Relaxed structures: R-3m PtCoO2(0001) on P63/mmc Cd(0001)

13 cells of PtCoO2(0001) on 12 of Cd(0001), with [7-5-20] along [1-100]; the film is strained by +1.7% and +1.7% in the plane and −0.5% along its normal. The learned potential PET-MAD placed the film on the substrate, for up to three pairs of terminations. DFT then relaxed up to 6 Å on each side of the interface, with the rest of the substrate held and the rest of the film rigid, and the same atoms of each slab alone.

The interface (60 Cd, 26 Co, 52 O and 26 Pt atoms), relaxed in r2SCAN+rVV10:
164
Lattice="0 10.3261 0 -8.9427 -5.1631 0 0 0 36" pbc="T T F"
Cd -7.457 -4.303 6.55
Cd -5.966 -1.722 6.55
Cd -2.986 -1.722 6.55
Cd -7.457 0.86 6.55
Cd -4.476 0.86 6.55
Cd -1.495 0.86 6.55
Cd -5.966 3.441 6.55
Cd -2.986 3.441 6.55
Cd -0.005 3.441 6.55
Cd -4.476 6.023 6.55
Cd -1.495 6.023 6.55
Cd -0.005 8.604 6.55
Cd -5.965 -3.441 9.363
Cd -7.455 -0.859 9.363
Cd -4.474 -0.859 9.363
Cd -1.493 -0.859 9.363
Cd -5.965 1.722 9.363
Cd -2.984 1.722 9.363
Cd -0.003 1.722 9.363
Cd -7.455 4.304 9.363
Cd -4.474 4.304 9.363
Cd -1.493 4.304 9.363
Cd -2.984 6.885 9.363
Cd -0.003 6.885 9.363
Cd -7.452 -4.303 12.085
Cd -5.962 -1.721 12.085
Cd -2.981 -1.721 12.085
Cd -7.452 0.861 12.085
Cd -4.471 0.861 12.085
Cd -1.49 0.861 12.085
Cd -5.962 3.442 12.085
Cd -2.981 3.442 12.085
Cd 0 3.442 12.085
Cd -4.471 6.024 12.085
Cd -1.49 6.024 12.085
Cd 0 8.605 12.085
Cd -8.936 -3.45 14.683
Cd -7.444 -0.801 14.703
Cd -2.976 1.694 14.728
Cd -1.562 4.308 14.695
Cd -5.982 -3.389 14.784
Cd -4.471 -0.849 14.806
Cd -5.979 1.737 14.814
Cd -7.461 4.312 14.808
Cd -4.518 4.304 14.783
Cd -3.035 6.885 14.798
Cd -0.053 6.879 14.793
Cd -1.5 9.435 14.802
Cd -8.938 -1.662 17.109
Cd -2.955 3.169 17.348
Cd -7.273 -4.126 17.413
Cd -5.988 -1.463 17.45
Cd -4.348 0.783 17.433
Cd -1.227 0.81 17.361
Cd -8.897 3.53 17.448
Cd -1.748 5.835 17.419
Cd -4.529 5.965 17.415
Cd -7.732 0.981 17.466
Cd -5.943 3.357 17.473
Cd -2.946 8.52 17.47
Pt -8.416 -4.696 19.7
Pt -6.291 -2.79 19.708
Pt -4.182 -0.727 19.696
Pt -6.849 -0.014 19.723
Pt -2.183 1.384 19.711
Pt -4.827 2.139 19.697
Pt -7.552 2.838 19.693
Pt -0.043 3.248 19.696
Pt -2.705 4.173 19.721
Pt -5.535 4.88 19.694
Pt -0.572 6.029 19.73
Pt -3.405 6.856 19.696
Pt -1.424 8.848 19.707
O -8.297 -4.676 21.806
O -6.226 -2.704 21.808
O -4.158 -0.705 21.798
O -6.899 0.081 21.821
O -2.104 1.3 21.815
O -4.842 2.087 21.804
O -7.587 2.87 21.8
O -0.029 3.267 21.829
O -2.769 4.078 21.822
O -5.532 4.859 21.799
O -0.693 6.049 21.826
O -3.455 6.845 21.796
O -1.402 8.836 21.805
Co -5.758 -1.105 22.747
Co -0.949 0.095 22.747
Co -3.698 0.891 22.744
Co -6.444 1.681 22.744
Co -4.383 3.672 22.744
Co -7.137 4.462 22.738
Co -5.072 6.445 22.739
Co -0.251 7.64 22.746
Co -3.006 8.434 22.741
Co -7.829 -3.088 22.751
Co -8.505 -0.309 22.76
Co -1.632 2.878 22.758
Co -2.314 5.656 22.752
O -4.608 -2.296 23.692
O -7.359 -1.505 23.7
O -2.555 -0.304 23.694
O -5.3 0.486 23.694
O -8.045 1.288 23.698
O -0.489 1.679 23.7
O -3.244 2.478 23.697
O -5.989 3.273 23.692
O -8.74 4.068 23.693
O -1.17 4.466 23.703
O -3.923 5.26 23.694
O -6.674 6.044 23.693
O -1.857 7.249 23.695
Pt -4.609 -2.291 25.696
Pt -7.36 -1.496 25.696
Pt -2.545 -0.305 25.696
Pt -5.296 0.49 25.696
Pt -8.048 1.284 25.696
Pt -0.481 1.681 25.696
Pt -3.233 2.475 25.696
Pt -5.984 3.27 25.696
Pt -8.736 4.064 25.696
Pt -1.169 4.461 25.696
Pt -3.921 5.255 25.696
Pt -6.672 6.05 25.696
Pt -1.857 7.241 25.696
O -4.603 -2.292 27.665
O -7.354 -1.498 27.665
O -2.539 -0.307 27.665
O -5.29 0.488 27.665
O -8.042 1.282 27.665
O -0.475 1.679 27.665
O -3.227 2.473 27.665
O -5.978 3.268 27.665
O -8.73 4.062 27.665
O -1.163 4.459 27.665
O -3.915 5.254 27.665
O -6.666 6.048 27.665
O -1.851 7.239 27.665
Co -8.273 -4.676 28.642
Co -6.209 -2.69 28.642
Co -4.145 -0.705 28.642
Co -6.897 0.09 28.642
Co -2.082 1.281 28.642
Co -4.833 2.076 28.642
Co -7.585 2.87 28.642
Co -0.018 3.267 28.642
Co -2.77 4.061 28.642
Co -5.521 4.856 28.642
Co -0.706 6.047 28.642
Co -3.458 6.841 28.642
Co -1.394 8.827 28.642
O -7.815 -3.089 29.494
O -5.751 -1.103 29.494
O -8.502 -0.309 29.494
O -0.936 0.088 29.494
O -3.687 0.883 29.494
O -6.439 1.677 29.494
O -1.623 2.869 29.494
O -4.375 3.663 29.494
O -7.127 4.457 29.494
O -2.311 5.649 29.494
O -5.063 6.443 29.494
O -0.248 7.634 29.494
O -2.999 8.429 29.494

The strained slab of R-3m PtCoO2(0001) alone (26 Co, 52 O and 26 Pt atoms), relaxed in r2SCAN+rVV10:
104
Lattice="0 10.3261 0 -8.9427 -5.1631 0 0 0 23.04" pbc="T T F"
Pt -8.298 -4.677 6.676
Pt -6.234 -2.691 6.676
Pt -4.171 -0.705 6.676
Pt -6.922 0.089 6.676
Pt -2.107 1.281 6.676
Pt -4.859 2.075 6.676
Pt -7.61 2.869 6.676
Pt -0.043 3.266 6.676
Pt -2.795 4.061 6.676
Pt -5.546 4.855 6.676
Pt -0.731 6.046 6.676
Pt -3.483 6.841 6.676
Pt -1.419 8.827 6.676
O -8.285 -4.678 8.698
O -6.221 -2.692 8.698
O -4.158 -0.707 8.698
O -6.909 0.088 8.698
O -2.094 1.279 8.698
O -4.845 2.074 8.698
O -7.597 2.868 8.698
O -0.03 3.265 8.698
O -2.782 4.059 8.698
O -5.533 4.853 8.698
O -0.718 6.045 8.698
O -3.47 6.839 8.698
O -1.406 8.825 8.698
Co -7.826 -3.09 9.643
Co -5.762 -1.104 9.643
Co -8.514 -0.309 9.643
Co -0.947 0.088 9.643
Co -3.699 0.882 9.643
Co -6.45 1.676 9.643
Co -1.635 2.868 9.643
Co -4.386 3.662 9.643
Co -7.138 4.457 9.643
Co -2.322 5.648 9.643
Co -5.074 6.442 9.643
Co -0.259 7.634 9.643
Co -3.01 8.428 9.643
O -4.615 -2.295 10.595
O -7.367 -1.501 10.595
O -2.552 -0.309 10.595
O -5.303 0.485 10.595
O -8.055 1.279 10.595
O -0.488 1.677 10.595
O -3.24 2.47 10.595
O -5.992 3.265 10.595
O -8.742 4.059 10.595
O -1.176 4.456 10.595
O -3.927 5.251 10.595
O -6.679 6.045 10.595
O -1.864 7.236 10.595
Pt -4.613 -2.296 12.596
Pt -7.364 -1.502 12.596
Pt -2.549 -0.31 12.596
Pt -5.301 0.484 12.596
Pt -8.052 1.278 12.596
Pt -0.485 1.675 12.596
Pt -3.237 2.47 12.596
Pt -5.989 3.264 12.596
Pt -8.74 4.058 12.596
Pt -1.173 4.455 12.596
Pt -3.925 5.25 12.596
Pt -6.677 6.044 12.596
Pt -1.861 7.236 12.596
O -4.607 -2.298 14.565
O -7.358 -1.504 14.565
O -2.543 -0.312 14.565
O -5.295 0.482 14.565
O -8.046 1.276 14.565
O -0.479 1.673 14.565
O -3.231 2.468 14.565
O -5.983 3.262 14.565
O -8.734 4.056 14.565
O -1.167 4.454 14.565
O -3.919 5.248 14.565
O -6.67 6.042 14.565
O -1.855 7.234 14.565
Co -8.277 -4.682 15.542
Co -6.213 -2.696 15.542
Co -4.15 -0.71 15.542
Co -6.901 0.084 15.542
Co -2.086 1.276 15.542
Co -4.838 2.07 15.542
Co -7.589 2.864 15.542
Co -0.022 3.261 15.542
Co -2.774 4.056 15.542
Co -5.526 4.85 15.542
Co -0.71 6.041 15.542
Co -3.462 6.836 15.542
Co -1.398 8.822 15.542
O -7.819 -3.095 16.394
O -5.755 -1.109 16.394
O -8.507 -0.314 16.394
O -0.94 0.083 16.394
O -3.692 0.877 16.394
O -6.443 1.671 16.394
O -1.628 2.863 16.394
O -4.379 3.657 16.394
O -7.131 4.451 16.394
O -2.316 5.643 16.394
O -5.067 6.437 16.394
O -0.252 7.629 16.394
O -3.004 8.423 16.394
